Relaxed structures from a DFT study of CH3CC adsorbed on Mo(110)

They can include metastable forms and reference structures, such as a clean host or a free molecule. Learned potentials proposed many of the starting structures, and made any amorphous part.

A slab (C3H3Mo64), relaxed in rev-vdW-DF2 with the first 32 atoms held:
70
Lattice="10.9074 0 0 -3.6358 10.2836 0 0 0 22.5" pbc="T T F"
Mo 0 0 6
Mo 2.727 0 6
Mo 5.454 0 6
Mo 8.181 0 6
Mo -0.909 2.571 6
Mo 1.818 2.571 6
Mo 4.545 2.571 6
Mo 7.272 2.571 6
Mo -1.818 5.142 6
Mo 0.909 5.142 6
Mo 3.636 5.142 6
Mo 6.363 5.142 6
Mo -2.727 7.713 6
Mo 0 7.713 6
Mo 2.727 7.713 6
Mo 5.454 7.713 6
Mo 0.909 1.285 8.226
Mo 3.636 1.285 8.226
Mo 6.363 1.285 8.226
Mo 9.089 1.285 8.226
Mo 0 3.856 8.226
Mo 2.727 3.856 8.226
Mo 5.454 3.856 8.226
Mo 8.181 3.856 8.226
Mo -0.909 6.427 8.226
Mo 1.818 6.427 8.226
Mo 4.545 6.427 8.226
Mo 7.272 6.427 8.226
Mo -1.818 8.998 8.226
Mo 0.909 8.998 8.226
Mo 3.636 8.998 8.226
Mo 6.363 8.998 8.226
Mo 4.53 2.545 10.434
Mo -2.707 7.735 10.435
Mo -0.001 0.001 10.463
Mo 2.727 0 10.467
Mo 8.18 0.002 10.454
Mo -0.909 2.571 10.456
Mo 1.817 2.572 10.463
Mo 7.264 2.574 10.479
Mo 0.907 5.142 10.454
Mo 3.638 5.135 10.478
Mo 6.361 5.143 10.47
Mo 9.084 5.147 10.479
Mo 0.003 7.711 10.462
Mo 2.726 7.713 10.459
Mo 5.461 7.713 10.478
Mo 1.82 10.281 10.462
Mo 0.918 1.279 12.596
Mo 3.646 1.299 12.592
Mo 6.383 1.254 12.604
Mo 9.086 1.284 12.601
Mo 5.444 3.828 12.635
Mo 0 3.86 12.602
Mo 2.712 3.86 12.591
Mo -0.873 6.419 12.604
Mo 1.8 6.43 12.614
Mo 7.295 6.445 12.636
Mo -1.828 8.984 12.592
Mo 0.899 9.005 12.6
Mo 3.627 9.014 12.614
Mo 6.355 9.011 12.591
Mo 8.209 3.836 12.668
Mo 4.465 6.484 12.71
C 5.792 5.545 13.906
C 6.912 4.752 14.196
H 8.302 3.767 15.56
C 7.402 4.403 15.586
H 6.618 3.858 16.137
H 7.651 5.322 16.14

A slab (C3H3Mo64), relaxed in rev-vdW-DF2 with the first 32 atoms held:
70
Lattice="10.9074 0 0 -3.6358 10.2836 0 0 0 22.5" pbc="T T F"
Mo 0 0 6
Mo 2.727 0 6
Mo 5.454 0 6
Mo 8.181 0 6
Mo -0.909 2.571 6
Mo 1.818 2.571 6
Mo 4.545 2.571 6
Mo 7.272 2.571 6
Mo -1.818 5.142 6
Mo 0.909 5.142 6
Mo 3.636 5.142 6
Mo 6.363 5.142 6
Mo -2.727 7.713 6
Mo 0 7.713 6
Mo 2.727 7.713 6
Mo 5.454 7.713 6
Mo 0.909 1.285 8.226
Mo 3.636 1.285 8.226
Mo 6.363 1.285 8.226
Mo 9.089 1.285 8.226
Mo 0 3.856 8.226
Mo 2.727 3.856 8.226
Mo 5.454 3.856 8.226
Mo 8.181 3.856 8.226
Mo -0.909 6.427 8.226
Mo 1.818 6.427 8.226
Mo 4.545 6.427 8.226
Mo 7.272 6.427 8.226
Mo -1.818 8.998 8.226
Mo 0.909 8.998 8.226
Mo 3.636 8.998 8.226
Mo 6.363 8.998 8.226
Mo 5.45 0.008 10.45
Mo 4.543 2.552 10.441
Mo -1.8 5.13 10.444
Mo 2.712 7.723 10.446
Mo 8.182 0.004 10.475
Mo 10.903 0 10.472
Mo 1.812 2.568 10.47
Mo 7.259 2.576 10.482
Mo 9.998 2.563 10.457
Mo 0.909 5.138 10.45
Mo 3.635 5.122 10.461
Mo 6.352 5.135 10.473
Mo -2.721 7.715 10.454
Mo 0.001 7.714 10.452
Mo 5.46 7.722 10.487
Mo -0.912 10.282 10.468
Mo 9.099 1.244 12.612
Mo 0.885 1.255 12.597
Mo 3.672 1.319 12.589
Mo 6.362 1.331 12.624
Mo 8.274 3.817 12.603
Mo -0.007 3.852 12.612
Mo 2.728 3.864 12.58
Mo -0.884 6.425 12.602
Mo 1.799 6.449 12.611
Mo 7.399 6.377 12.613
Mo 4.398 6.55 12.626
Mo -1.803 8.997 12.588
Mo 0.908 9.012 12.609
Mo 3.548 9.075 12.604
Mo 5.506 3.979 12.74
Mo 6.312 8.893 12.691
C 5.841 5.59 13.941
C 5.973 6.97 14.188
H 6.054 8.792 15.397
C 5.996 7.693 15.514
H 6.875 7.379 16.1
H 5.083 7.476 16.09
